Relaxed structures from a DFT study of an adatom of Si on free-standing monolayer 2H-MoTe2

They can include metastable forms and reference structures, such as a clean host or a free molecule. Learned potentials proposed many of the starting structures, and made any amorphous part.

A slab (Mo36SiTe72, charge -2, net moment 2 μB), relaxed in HSE06:
109
Lattice="21.0747 0 0 -10.5374 18.2512 0 0 0 20" pbc="T T F"
Te 3.569 2.048 7.501
Te 17.506 2.008 7.521
Te -0.003 8.166 7.509
Te 10.549 14.144 7.505
Te 3.474 14.192 7.538
Te 7.018 2.042 7.601
Te 10.53 2.024 7.564
Te 14.042 2.03 7.6
Te 15.81 5.05 7.585
Te 5.263 5.074 7.583
Te 8.778 5.079 7.558
Te 12.288 5.072 7.561
Te -3.492 8.096 7.578
Te 3.491 8.115 7.572
Te 7.007 8.125 7.584
Te 10.533 8.113 7.554
Te 14.062 8.105 7.577
Te -5.265 11.151 7.566
Te -1.764 11.157 7.579
Te 1.757 11.165 7.587
Te 5.263 11.179 7.562
Te 8.778 11.163 7.587
Te 12.283 11.151 7.602
Te -3.498 14.184 7.552
Te -0.015 14.198 7.566
Te -5.276 17.234 7.642
Te -1.765 17.232 7.57
Te 1.741 17.228 7.573
Te 5.259 17.247 7.628
Te -1.72 5 7.701
Te 1.721 5.02 7.703
Te -7.027 14.207 7.651
Te 7.049 14.265 7.692
Te 0.01 2.008 7.79
Te -8.764 17.235 7.815
Te 8.806 17.256 7.791
Mo 10.531 6.093 9.346
Mo 7.064 0.008 9.374
Mo 17.456 0.143 9.444
Mo 3.627 0.22 9.443
Mo 15.817 3.027 9.396
Mo 5.251 3.055 9.397
Mo 8.797 3.063 9.353
Mo 12.266 3.055 9.353
Mo 3.554 6.119 9.375
Mo 7.032 6.082 9.354
Mo 14.041 6.068 9.354
Mo 17.522 6.093 9.375
Mo -0.007 6.294 9.398
Mo -5.246 9.131 9.355
Mo -1.731 9.132 9.363
Mo 1.727 9.131 9.363
Mo 8.792 9.123 9.354
Mo 12.283 9.099 9.354
Mo 5.234 9.159 9.354
Mo 7.011 12.129 9.372
Mo 14.069 12.122 9.375
Mo -3.518 12.175 9.362
Mo -0.012 12.184 9.357
Mo 3.518 12.196 9.361
Mo 10.52 12.183 9.397
Mo 12.154 15.02 9.446
Mo 9.001 15.087 9.449
Mo -5.171 15.16 9.397
Mo -1.763 15.199 9.362
Mo 1.733 15.191 9.361
Mo 5.115 15.199 9.394
Mo -0.011 18.244 9.353
Mo 3.46 18.249 9.375
Mo 1.989 2.905 9.452
Mo 19.092 2.882 9.453
Mo 0.004 0.015 9.61
Te 7.058 2.048 11.144
Te 10.53 2.026 11.14
Te 14.002 2.036 11.145
Te -1.759 5.081 11.116
Te 1.757 5.1 11.113
Te 8.787 5.083 11.142
Te 12.279 5.076 11.139
Te -3.502 8.117 11.148
Te 7.009 8.124 11.122
Te 10.533 8.103 11.146
Te 14.06 8.104 11.128
Te 12.297 11.114 11.144
Te -1.76 11.16 11.14
Te 1.753 11.169 11.131
Te 6.995 14.196 11.115
Te 1.719 17.225 11.15
Te 0.01 2.265 11.194
Te 5.288 5.105 11.164
Te 15.785 5.08 11.161
Te 3.501 8.136 11.153
Te -0.002 8.206 11.24
Te -5.252 11.133 11.158
Te 8.762 11.127 11.158
Te 5.251 11.162 11.159
Te -6.978 14.139 11.159
Te -3.466 14.165 11.195
Te -0.015 14.193 11.151
Te 3.443 14.175 11.205
Te -8.564 17.118 11.176
Te 8.599 17.132 11.218
Te -5.193 17.226 11.167
Te -1.743 17.23 11.153
Te 5.179 17.236 11.181
Te 17.43 2.039 11.354
Te 3.642 2.081 11.376
Te 10.551 14.065 11.373
Si -10.5 18.246 12.499

A slab (Mo36SiTe72, charge -2), relaxed in HSE06:
109
Lattice="21.0747 0 0 -10.5374 18.2512 0 0 0 20" pbc="T T F"
Te 17.454 2.006 7.489
Te 10.63 14.183 7.548
Te 3.53 2.006 7.634
Te 7.022 2.023 7.622
Te 10.519 2.022 7.593
Te 1.803 5.074 7.647
Te 5.284 5.058 7.641
Te 8.788 5.078 7.606
Te 12.288 5.075 7.586
Te 15.813 5.057 7.6
Te -3.477 8.07 7.594
Te 0.027 8.095 7.599
Te 3.532 8.141 7.624
Te 7.042 8.145 7.618
Te 10.551 8.126 7.586
Te 14.079 8.096 7.616
Te -5.243 11.129 7.591
Te -1.747 11.12 7.627
Te 1.774 11.166 7.621
Te 5.301 11.213 7.606
Te 8.812 11.203 7.631
Te 12.311 11.157 7.64
Te -7.009 14.182 7.647
Te -3.527 14.185 7.62
Te -0.024 14.181 7.601
Te 3.486 14.204 7.607
Te -1.787 17.224 7.612
Te 1.702 17.219 7.606
Te 5.18 17.239 7.631
Te 14.038 2.038 7.674
Te -5.32 17.251 7.671
Te 0.014 2.048 7.849
Te -1.708 4.917 7.805
Te 7.113 14.344 7.795
Te -8.877 17.231 7.805
Te 8.685 17.311 7.892
Mo 7.027 0.001 9.412
Mo 10.499 -0.002 9.391
Mo 5.287 3.007 9.435
Mo 8.785 3.04 9.392
Mo 12.228 3.074 9.388
Mo 15.863 3.068 9.434
Mo 0.131 6.148 9.443
Mo 3.552 6.119 9.417
Mo 7.049 6.101 9.392
Mo 10.551 6.106 9.381
Mo 14.046 6.053 9.388
Mo 17.499 6.098 9.409
Mo -5.215 9.119 9.388
Mo -1.734 9.073 9.401
Mo 1.75 9.146 9.404
Mo 8.826 9.145 9.392
Mo 12.305 9.102 9.387
Mo 5.284 9.181 9.395
Mo -6.964 12.131 9.407
Mo -3.517 12.145 9.396
Mo 0.001 12.17 9.396
Mo 3.529 12.192 9.405
Mo 7.047 12.162 9.417
Mo 10.575 12.22 9.434
Mo -5.258 15.201 9.43
Mo -1.768 15.19 9.398
Mo 1.705 15.183 9.403
Mo 5.123 15.267 9.445
Mo 3.421 18.212 9.414
Mo 3.507 0.047 9.491
Mo 17.245 0.23 9.474
Mo 19.007 2.731 9.495
Mo 1.97 3.106 9.485
Mo 9.154 15.128 9.505
Mo 12.293 15.064 9.475
Mo -0.004 0.029 9.651
Te 13.998 2.048 11.145
Te -1.757 5.008 11.096
Te 7.058 14.261 11.122
Te 7.063 2.027 11.201
Te 10.521 2.025 11.184
Te -0.012 2.294 11.193
Te 5.313 5.086 11.184
Te 8.799 5.083 11.167
Te 12.281 5.08 11.181
Te 15.786 5.092 11.216
Te -3.491 8.09 11.201
Te 0.023 8.137 11.233
Te 7.046 8.143 11.164
Te 10.555 8.116 11.184
Te 14.077 8.096 11.155
Te 3.542 8.164 11.182
Te -5.231 11.111 11.199
Te -1.748 11.125 11.166
Te 12.331 11.117 11.174
Te 1.766 11.169 11.18
Te 5.289 11.192 11.202
Te 8.802 11.164 11.194
Te -6.957 14.12 11.224
Te -3.498 14.167 11.194
Te -0.028 14.177 11.195
Te 3.449 14.184 11.228
Te -5.234 17.233 11.214
Te -1.765 17.221 11.185
Te 1.677 17.218 11.195
Te 8.492 17.182 11.157
Te 3.599 2.039 11.318
Te 1.848 5.151 11.25
Te -8.653 17.102 11.317
Te 5.099 17.24 11.261
Te 10.657 14.092 11.411
Te 17.374 2.042 11.463
Si 20.965 0.046 12.511

A slab (Mo36SiTe72, charge +2), relaxed in rev-vdW-DF2:
109
Lattice="21.2289 0 0 -10.6145 18.3848 0 0 0 20" pbc="T T F"
Te 10.613 2.045 7.43
Te 8.846 5.108 7.424
Te 12.38 5.107 7.424
Te -3.542 8.164 7.438
Te 3.539 8.165 7.438
Te 7.078 8.169 7.431
Te 10.613 8.168 7.424
Te 14.149 8.168 7.431
Te -5.315 11.235 7.438
Te -1.774 11.232 7.443
Te 1.772 11.232 7.443
Te 5.312 11.236 7.438
Te -0.001 14.303 7.443
Te -1.774 17.367 7.438
Te 1.772 17.368 7.438
Te 3.539 2.043 7.481
Te 7.07 2.048 7.453
Te 14.157 2.048 7.454
Te 17.688 2.043 7.481
Te -1.777 5.076 7.488
Te 1.775 5.076 7.488
Te 5.309 5.099 7.453
Te 15.918 5.098 7.453
Te -0.001 8.143 7.462
Te 8.852 11.236 7.454
Te 12.374 11.236 7.454
Te -7.107 14.308 7.489
Te -3.563 14.312 7.463
Te 3.56 14.312 7.463
Te 7.104 14.308 7.488
Te 10.614 14.296 7.481
Te -5.331 17.383 7.489
Te 5.328 17.383 7.488
Te -0.001 1.995 7.62
Te -8.887 17.386 7.62
Te 8.884 17.386 7.621
Mo 10.613 0.004 9.247
Mo 8.85 3.073 9.247
Mo 12.376 3.073 9.247
Mo 7.087 6.128 9.247
Mo 10.613 6.128 9.239
Mo 14.14 6.128 9.247
Mo 5.31 9.19 9.247
Mo 8.85 9.181 9.247
Mo 12.377 9.181 9.247
Mo 15.916 9.189 9.248
Mo 7.091 0.009 9.269
Mo 14.136 0.008 9.268
Mo 3.565 0.063 9.34
Mo 17.66 0.063 9.34
Mo 1.837 3.057 9.34
Mo 5.31 3.065 9.288
Mo 15.917 3.066 9.288
Mo 19.39 3.056 9.34
Mo -0.001 6.1 9.291
Mo 3.553 6.137 9.268
Mo 17.674 6.136 9.268
Mo -1.778 9.185 9.255
Mo 1.775 9.185 9.255
Mo 7.075 12.237 9.269
Mo 14.152 12.237 9.269
Mo -3.549 12.252 9.256
Mo -0.001 12.256 9.25
Mo 3.546 12.252 9.255
Mo 10.613 12.252 9.289
Mo -5.333 15.334 9.291
Mo -1.772 15.33 9.256
Mo 1.769 15.33 9.255
Mo 5.33 15.334 9.291
Mo 8.885 15.263 9.34
Mo 12.341 15.263 9.341
Mo -0.001 0 9.504
Te 10.613 2.048 11.059
Te 7.11 2.055 11.078
Te 14.117 2.055 11.077
Te 5.335 5.13 11.078
Te 8.855 5.112 11.06
Te 12.372 5.112 11.06
Te 15.892 5.13 11.078
Te -1.809 5.156 11.107
Te 1.807 5.156 11.108
Te -3.551 8.186 11.073
Te -0.001 8.179 11.072
Te 3.549 8.186 11.073
Te 7.08 8.167 11.06
Te 10.613 8.158 11.06
Te 14.146 8.167 11.059
Te -5.301 11.216 11.073
Te -1.77 11.235 11.063
Te 1.767 11.235 11.063
Te 5.298 11.217 11.073
Te 8.838 11.198 11.078
Te 12.388 11.197 11.078
Te -7.054 14.239 11.108
Te 7.051 14.239 11.108
Te -3.532 14.294 11.072
Te -0.001 14.298 11.063
Te 3.529 14.295 11.071
Te -5.245 17.372 11.108
Te -1.751 17.365 11.073
Te 1.748 17.365 11.073
Te 5.243 17.371 11.108
Te 3.606 2.082 11.173
Te 17.62 2.082 11.173
Te -0.001 2.234 11.173
Te 10.613 14.218 11.174
Te -8.681 17.267 11.173
Te 8.678 17.266 11.171
Si 21.227 -0.001 12.576

A slab (Mo36SiTe72, charge +1, net moment 1 μB), relaxed in rev-vdW-DF2:
109
Lattice="21.2289 0 0 -10.6145 18.3848 0 0 0 20" pbc="T T F"
Te 3.532 2.039 7.449
Te 7.075 2.042 7.41
Te 10.617 2.045 7.4
Te 14.159 2.049 7.428
Te 17.692 2.05 7.44
Te 1.769 5.099 7.429
Te 5.305 5.106 7.41
Te 8.847 5.108 7.401
Te 12.384 5.109 7.403
Te 15.922 5.101 7.43
Te -3.54 8.166 7.418
Te -0.005 8.154 7.431
Te 3.537 8.171 7.41
Te 7.079 8.172 7.401
Te 10.616 8.17 7.403
Te 14.152 8.171 7.416
Te -5.313 11.236 7.418
Te -1.773 11.233 7.421
Te 1.769 11.234 7.412
Te 5.309 11.234 7.405
Te 8.854 11.238 7.429
Te 12.379 11.238 7.43
Te -3.556 14.304 7.431
Te -0.001 14.3 7.412
Te 3.555 14.309 7.432
Te 7.094 14.3 7.437
Te 10.621 14.296 7.44
Te -5.313 17.367 7.428
Te -1.77 17.363 7.409
Te 1.769 17.365 7.404
Te 5.317 17.378 7.436
Te -1.773 5.08 7.465
Te -7.101 14.309 7.465
Te -0.004 2 7.561
Te -8.884 17.381 7.561
Te 8.879 17.382 7.584
Mo 7.084 0.001 9.227
Mo 10.617 0.005 9.215
Mo 14.135 -0.001 9.231
Mo 5.321 3.072 9.232
Mo 8.85 3.065 9.212
Mo 12.375 3.073 9.219
Mo 3.543 6.134 9.228
Mo 7.079 6.132 9.212
Mo 10.616 6.129 9.214
Mo 14.143 6.126 9.225
Mo 17.676 6.138 9.244
Mo -5.307 9.192 9.228
Mo -1.775 9.188 9.232
Mo 1.771 9.193 9.225
Mo 5.312 9.192 9.216
Mo 8.849 9.181 9.22
Mo 12.377 9.185 9.226
Mo 3.544 12.249 9.223
Mo 7.067 12.241 9.231
Mo 14.154 12.239 9.244
Mo -3.545 12.253 9.231
Mo 0.003 12.258 9.223
Mo -1.768 15.322 9.224
Mo 1.765 15.33 9.223
Mo 5.329 15.333 9.249
Mo 3.587 0.005 9.276
Mo 17.634 0.067 9.286
Mo 19.41 3.046 9.306
Mo 1.798 3.103 9.277
Mo 15.926 3.065 9.256
Mo 0.01 6.115 9.255
Mo 10.618 12.26 9.256
Mo 8.876 15.238 9.287
Mo -5.314 15.336 9.254
Mo 12.343 15.286 9.306
Mo 0.02 0.011 9.449
Te 7.097 2.05 11.034
Te 10.611 2.046 11.028
Te 14.124 2.048 11.04
Te 5.324 5.122 11.034
Te 8.848 5.108 11.022
Te 12.372 5.109 11.034
Te -3.545 8.184 11.049
Te 0.002 8.181 11.044
Te 3.547 8.181 11.033
Te 7.077 8.166 11.028
Te 10.611 8.16 11.034
Te 14.148 8.168 11.034
Te -5.3 11.223 11.049
Te -1.765 11.238 11.037
Te 1.769 11.236 11.035
Te 5.299 11.218 11.039
Te 8.836 11.207 11.041
Te -3.529 14.296 11.043
Te 0.001 14.299 11.035
Te 3.531 14.295 11.032
Te -1.756 17.366 11.032
Te 1.75 17.365 11.038
Te 3.586 2.07 11.071
Te 17.64 2.071 11.132
Te -1.793 5.148 11.071
Te 15.9 5.122 11.051
Te 1.8 5.159 11.078
Te 12.386 11.209 11.051
Te 7.047 14.243 11.068
Te 10.613 14.241 11.133
Te -7.053 14.257 11.07
Te 8.685 17.271 11.083
Te -5.246 17.364 11.077
Te 5.244 17.367 11.068
Te 0.013 2.212 11.155
Te -8.691 17.289 11.154
Si 10.486 18.305 12.6

A slab (Mo36SiTe72, net moment 2 μB), relaxed in rev-vdW-DF2:
109
Lattice="21.2289 0 0 -10.6145 18.3848 0 0 0 20" pbc="T T F"
Te 0.005 2.056 6.949
Te 17.687 2.056 6.949
Te 7.067 14.289 6.949
Te 10.624 14.289 6.949
Te -8.831 17.361 6.949
Te 5.294 17.361 6.949
Te 3.538 2.043 6.977
Te 7.077 2.043 6.968
Te 10.614 2.043 6.968
Te 14.154 2.043 6.977
Te -1.768 5.104 6.982
Te 1.771 5.111 6.968
Te 5.308 5.108 6.968
Te 8.846 5.107 6.973
Te 12.384 5.108 6.968
Te 15.921 5.112 6.967
Te -3.537 8.172 6.972
Te 0 8.172 6.972
Te 3.537 8.172 6.975
Te 7.076 8.171 6.968
Te 10.616 8.171 6.968
Te 14.154 8.172 6.975
Te -5.306 11.236 6.972
Te -1.768 11.236 6.978
Te 1.769 11.236 6.972
Te 5.305 11.232 6.968
Te 8.846 11.237 6.977
Te 12.387 11.232 6.967
Te -7.078 14.301 6.982
Te -3.537 14.299 6.972
Te 0 14.299 6.972
Te 3.541 14.301 6.982
Te -5.302 17.363 6.968
Te -1.769 17.362 6.975
Te 1.765 17.363 6.968
Te 8.846 17.364 7.002
Mo 0.056 0.033 8.763
Mo 7.075 0.003 8.781
Mo 10.617 0.003 8.781
Mo 17.635 0.033 8.763
Mo 19.46 3.042 8.778
Mo 1.758 3.071 8.778
Mo 5.313 3.067 8.779
Mo 8.846 3.062 8.78
Mo 12.379 3.067 8.779
Mo 15.933 3.071 8.777
Mo 0.008 6.131 8.783
Mo 3.54 6.126 8.781
Mo 7.074 6.13 8.78
Mo 10.618 6.13 8.78
Mo 14.152 6.126 8.781
Mo 17.684 6.131 8.782
Mo -5.303 9.195 8.783
Mo -1.769 9.189 8.784
Mo 1.766 9.195 8.783
Mo 5.311 9.194 8.781
Mo 8.846 9.187 8.779
Mo 12.381 9.194 8.781
Mo 3.541 12.25 8.782
Mo 14.151 12.25 8.782
Mo -3.541 12.259 8.784
Mo 0.004 12.259 8.784
Mo 7.066 12.263 8.777
Mo 10.626 12.263 8.777
Mo -5.301 15.326 8.783
Mo -1.769 15.317 8.783
Mo 1.764 15.326 8.782
Mo 5.327 15.332 8.779
Mo 8.846 15.256 8.763
Mo 12.365 15.332 8.778
Mo -7.076 18.372 8.778
Mo 3.539 18.372 8.777
Te 8.846 17.364 10.486
Te 0.005 2.045 10.601
Te 3.537 2.042 10.581
Te 7.077 2.044 10.592
Te 10.615 2.044 10.592
Te 14.154 2.043 10.58
Te 17.687 2.045 10.601
Te -1.769 5.099 10.582
Te 1.772 5.107 10.594
Te 5.309 5.107 10.592
Te 8.846 5.107 10.587
Te 12.383 5.107 10.592
Te 15.92 5.107 10.594
Te -3.538 8.17 10.595
Te 0.001 8.17 10.595
Te 3.54 8.171 10.589
Te 7.078 8.171 10.592
Te 10.614 8.171 10.592
Te 14.152 8.171 10.589
Te -5.308 11.236 10.595
Te -1.769 11.236 10.591
Te 1.771 11.236 10.595
Te 5.309 11.234 10.594
Te 8.846 11.237 10.58
Te 12.383 11.234 10.594
Te -7.083 14.304 10.582
Te -3.539 14.3 10.595
Te 0.002 14.3 10.595
Te 3.546 14.304 10.582
Te 7.078 14.295 10.601
Te 10.614 14.295 10.601
Te -8.841 17.367 10.601
Te -5.306 17.366 10.594
Te -1.768 17.365 10.589
Te 1.768 17.366 10.594
Te 5.304 17.367 10.601
Si 8.843 17.364 13.051

A slab (Mo36SiTe72, charge -1, net moment 1 μB), relaxed in r2SCAN+rVV10:
109
Lattice="21.2375 0 0 -10.6187 18.3922 0 0 0 20" pbc="T T F"
Te 17.636 2.081 7.478
Te -0.002 8.2 7.535
Te 3.516 14.293 7.533
Te 3.582 2.008 7.561
Te 7.088 2.039 7.585
Te 10.627 2.036 7.559
Te 14.16 2.053 7.584
Te 5.31 5.085 7.583
Te 8.852 5.106 7.552
Te 12.386 5.111 7.552
Te 15.921 5.103 7.586
Te -3.53 8.171 7.566
Te 3.532 8.165 7.565
Te 7.078 8.176 7.569
Te 10.623 8.173 7.552
Te 14.169 8.172 7.558
Te -5.304 11.239 7.558
Te -1.775 11.243 7.564
Te 1.77 11.239 7.571
Te 12.397 11.235 7.585
Te 5.314 11.252 7.566
Te 8.87 11.252 7.582
Te -7.087 14.312 7.61
Te -3.55 14.311 7.576
Te -0.005 14.308 7.565
Te 10.673 14.286 7.56
Te -5.319 17.375 7.611
Te -1.766 17.367 7.558
Te 1.78 17.364 7.566
Te -1.76 5.078 7.663
Te 1.751 5.065 7.657
Te 7.11 14.345 7.659
Te 5.345 17.378 7.667
Te -0.029 2.049 7.79
Te -8.91 17.406 7.762
Te 8.833 17.393 7.789
Mo 10.618 6.132 9.347
Mo 14.117 0.022 9.376
Mo 3.599 0.056 9.443
Mo 1.969 2.98 9.448
Mo 5.317 3.037 9.395
Mo 19.195 2.989 9.45
Mo 8.869 3.069 9.355
Mo 12.377 3.08 9.356
Mo 15.941 3.057 9.399
Mo 3.572 6.143 9.373
Mo 7.092 6.119 9.354
Mo 14.139 6.136 9.356
Mo 17.659 6.158 9.376
Mo 0.001 6.257 9.396
Mo -5.301 9.203 9.354
Mo -1.755 9.204 9.361
Mo 1.754 9.194 9.36
Mo 5.298 9.203 9.353
Mo 8.866 9.192 9.354
Mo 12.396 9.177 9.355
Mo -7.056 12.24 9.373
Mo 7.085 12.228 9.373
Mo -3.544 12.262 9.359
Mo -0.008 12.266 9.355
Mo 3.533 12.277 9.36
Mo 10.648 12.27 9.395
Mo 9.028 15.199 9.448
Mo 12.37 15.247 9.443
Mo -5.303 15.324 9.392
Mo -1.773 15.331 9.359
Mo 1.772 15.31 9.361
Mo 5.197 15.259 9.396
Mo -3.509 18.384 9.373
Mo -0.001 18.381 9.354
Mo 17.637 0.279 9.451
Mo 21.218 0.012 9.615
Te 10.626 2.037 11.147
Te 8.86 5.111 11.148
Te 7.079 8.175 11.135
Te 10.623 8.165 11.148
Te 14.167 8.172 11.148
Te 1.766 11.242 11.144
Te 5.258 17.367 11.148
Te 7.127 2.043 11.16
Te 14.12 2.058 11.166
Te -0.031 2.293 11.194
Te 1.789 5.146 11.152
Te 5.333 5.116 11.162
Te 12.377 5.116 11.15
Te 15.896 5.135 11.165
Te -1.793 5.16 11.151
Te -3.539 8.193 11.158
Te -0.001 8.239 11.209
Te 3.541 8.187 11.155
Te -5.29 11.223 11.163
Te -1.771 11.247 11.151
Te 5.3 11.233 11.155
Te 8.855 11.217 11.162
Te 12.413 11.199 11.16
Te -7.034 14.25 11.192
Te -3.521 14.295 11.164
Te -0.007 14.303 11.15
Te 3.483 14.273 11.212
Te 7.058 14.272 11.151
Te 8.62 17.273 11.195
Te -5.238 17.36 11.192
Te -1.745 17.362 11.163
Te 1.756 17.36 11.158
Te 3.652 2.037 11.308
Te 10.682 14.211 11.309
Te -8.698 17.284 11.255
Te 17.569 2.12 11.402
Si 21.16 0.047 12.522

A slab (Mo36SiTe72, charge -1, net moment 1 μB), relaxed in rev-vdW-DF2:
109
Lattice="21.2289 0 0 -10.6145 18.3848 0 0 0 20" pbc="T T F"
Te 17.656 2.101 7.416
Te 8.851 5.098 7.541
Te 12.389 5.105 7.533
Te -3.536 8.175 7.549
Te -0.008 8.182 7.545
Te 7.074 8.16 7.547
Te 10.621 8.163 7.547
Te 14.161 8.174 7.543
Te 3.547 14.294 7.543
Te -1.76 17.365 7.546
Te 1.803 17.363 7.542
Te 3.552 2.018 7.551
Te 7.077 2.04 7.569
Te 10.633 2.033 7.555
Te 14.177 2.048 7.567
Te -1.764 5.096 7.623
Te 1.746 5.066 7.63
Te 5.303 5.082 7.575
Te 15.922 5.095 7.591
Te 3.523 8.154 7.558
Te -5.31 11.246 7.553
Te -1.776 11.243 7.557
Te 1.764 11.232 7.553
Te 5.297 11.227 7.563
Te 8.86 11.233 7.577
Te 12.383 11.236 7.565
Te -7.113 14.324 7.611
Te -3.553 14.316 7.564
Te 0.011 14.311 7.569
Te 7.088 14.272 7.576
Te 10.624 14.294 7.564
Te -5.324 17.377 7.598
Te -8.92 17.417 7.727
Te 5.416 17.379 7.705
Te -0.061 2.049 7.781
Te 8.822 17.361 7.77
Mo 7.106 -0.001 9.375
Mo 14.118 0.027 9.377
Mo 3.576 0.064 9.441
Mo 1.932 3.008 9.446
Mo 5.299 3.029 9.397
Mo 15.981 3.016 9.401
Mo 19.163 3.039 9.443
Mo 8.86 3.063 9.357
Mo 12.394 3.083 9.358
Mo 3.553 6.13 9.378
Mo 7.092 6.116 9.358
Mo 10.622 6.115 9.35
Mo 14.124 6.142 9.358
Mo -3.554 6.167 9.378
Mo -0.001 6.21 9.403
Mo -5.305 9.201 9.358
Mo -1.769 9.201 9.367
Mo 1.75 9.194 9.367
Mo 5.302 9.175 9.358
Mo 8.85 9.169 9.357
Mo 12.393 9.184 9.358
Mo 7.07 12.226 9.377
Mo 14.153 12.24 9.376
Mo -3.544 12.271 9.365
Mo -0.001 12.255 9.362
Mo 3.513 12.263 9.367
Mo 10.642 12.267 9.396
Mo 8.886 15.139 9.435
Mo 5.305 15.191 9.401
Mo -5.309 15.33 9.395
Mo -1.775 15.335 9.364
Mo 1.802 15.331 9.367
Mo 12.323 15.288 9.446
Mo 0.017 18.363 9.358
Mo 17.739 0.365 9.453
Mo 10.586 18.376 9.608
Te 5.326 17.37 11.116
Te 7.114 2.044 11.18
Te 10.632 2.035 11.157
Te 14.138 2.053 11.189
Te -0.055 2.286 11.215
Te 1.783 5.141 11.185
Te 5.327 5.109 11.177
Te 8.859 5.101 11.167
Te 12.381 5.11 11.175
Te 15.897 5.126 11.164
Te -1.799 5.17 11.191
Te -3.546 8.195 11.184
Te -0.008 8.22 11.212
Te 3.534 8.175 11.174
Te 7.076 8.159 11.165
Te 10.621 8.155 11.161
Te 14.159 8.173 11.17
Te -5.297 11.23 11.177
Te -1.773 11.248 11.17
Te 1.759 11.235 11.175
Te 5.285 11.208 11.168
Te 8.849 11.198 11.171
Te 12.397 11.202 11.186
Te 7.049 14.201 11.234
Te -7.061 14.261 11.196
Te -3.526 14.301 11.185
Te 0.009 14.307 11.158
Te 3.516 14.276 11.215
Te 8.607 17.251 11.2
Te -5.245 17.366 11.206
Te -1.74 17.363 11.182
Te 1.78 17.362 11.189
Te 3.618 2.046 11.316
Te 10.625 14.225 11.298
Te -8.704 17.297 11.279
Te 17.593 2.141 11.466
Si 21.133 0.058 12.584

A slab (Mo36SiTe72, charge -2), relaxed in r2SCAN+rVV10:
109
Lattice="21.2375 0 0 -10.6187 18.3922 0 0 0 20" pbc="T T F"
Te 3.59 2.056 7.52
Te 17.653 2.073 7.498
Te 0.001 8.203 7.545
Te 3.514 14.291 7.542
Te 10.638 14.257 7.519
Te 7.079 2.05 7.607
Te 10.626 2.035 7.579
Te 14.169 2.05 7.603
Te 5.314 5.102 7.598
Te 8.854 5.109 7.568
Te 12.39 5.109 7.571
Te 15.929 5.099 7.605
Te -3.525 8.168 7.584
Te 3.531 8.17 7.578
Te 7.074 8.18 7.583
Te 10.622 8.172 7.569
Te 14.171 8.175 7.578
Te -5.303 11.244 7.58
Te -1.772 11.241 7.584
Te 1.773 11.239 7.588
Te 8.859 11.242 7.596
Te 12.385 11.238 7.608
Te 5.31 11.253 7.578
Te -7.082 14.318 7.648
Te -3.53 14.301 7.571
Te -0.001 14.308 7.585
Te -1.77 17.366 7.579
Te 1.784 17.363 7.584
Te -1.75 5.071 7.68
Te 1.753 5.068 7.679
Te 7.11 14.345 7.682
Te -5.324 17.369 7.651
Te 5.358 17.376 7.684
Te -0.006 2.038 7.804
Te -8.85 17.371 7.818
Te 8.855 17.382 7.802
Mo 7.118 0.005 9.39
Mo 14.126 0.019 9.392
Mo 5.294 3.06 9.412
Mo 8.869 3.078 9.371
Mo 12.382 3.077 9.372
Mo 15.954 3.051 9.416
Mo 7.096 6.13 9.37
Mo 10.619 6.131 9.364
Mo 14.145 6.134 9.372
Mo 3.577 6.156 9.388
Mo 17.668 6.153 9.392
Mo 0 6.269 9.41
Mo -5.295 9.201 9.371
Mo -1.748 9.201 9.377
Mo 1.755 9.193 9.376
Mo 5.292 9.208 9.368
Mo 8.86 9.185 9.37
Mo 12.39 9.173 9.371
Mo 7.079 12.218 9.388
Mo 14.175 12.229 9.39
Mo -3.533 12.271 9.378
Mo -0.002 12.264 9.371
Mo 3.536 12.279 9.375
Mo 10.616 12.279 9.412
Mo -5.24 15.285 9.413
Mo -1.775 15.32 9.378
Mo 1.779 15.308 9.377
Mo 5.185 15.256 9.41
Mo 0.004 18.377 9.371
Mo 3.636 0.206 9.458
Mo 17.658 0.268 9.467
Mo 1.996 2.973 9.461
Mo 19.216 2.979 9.466
Mo 12.266 15.138 9.458
Mo 9.051 15.183 9.461
Mo 21.227 0.008 9.626
Te 10.625 2.036 11.16
Te 7.117 2.055 11.172
Te 14.129 2.054 11.181
Te -0.002 2.283 11.213
Te 1.789 5.146 11.158
Te 5.337 5.133 11.179
Te 8.861 5.114 11.165
Te 12.382 5.114 11.164
Te 15.905 5.131 11.179
Te -1.783 5.151 11.165
Te -3.533 8.191 11.173
Te 0.002 8.241 11.229
Te 3.54 8.191 11.173
Te 7.074 8.179 11.152
Te 10.621 8.164 11.165
Te 14.169 8.175 11.162
Te -5.29 11.226 11.176
Te -1.766 11.244 11.165
Te 1.769 11.241 11.158
Te 5.296 11.235 11.173
Te 8.843 11.207 11.18
Te 12.399 11.203 11.171
Te -7.035 14.251 11.19
Te -3.498 14.282 11.207
Te -0.001 14.302 11.164
Te 3.483 14.271 11.232
Te 7.06 14.275 11.155
Te -8.649 17.256 11.201
Te 8.644 17.255 11.213
Te -5.243 17.361 11.187
Te -1.748 17.363 11.177
Te 1.761 17.359 11.173
Te 5.272 17.363 11.161
Te 3.654 2.092 11.383
Te 17.588 2.111 11.415
Te 10.639 14.184 11.383
Si 0.004 0.002 12.502
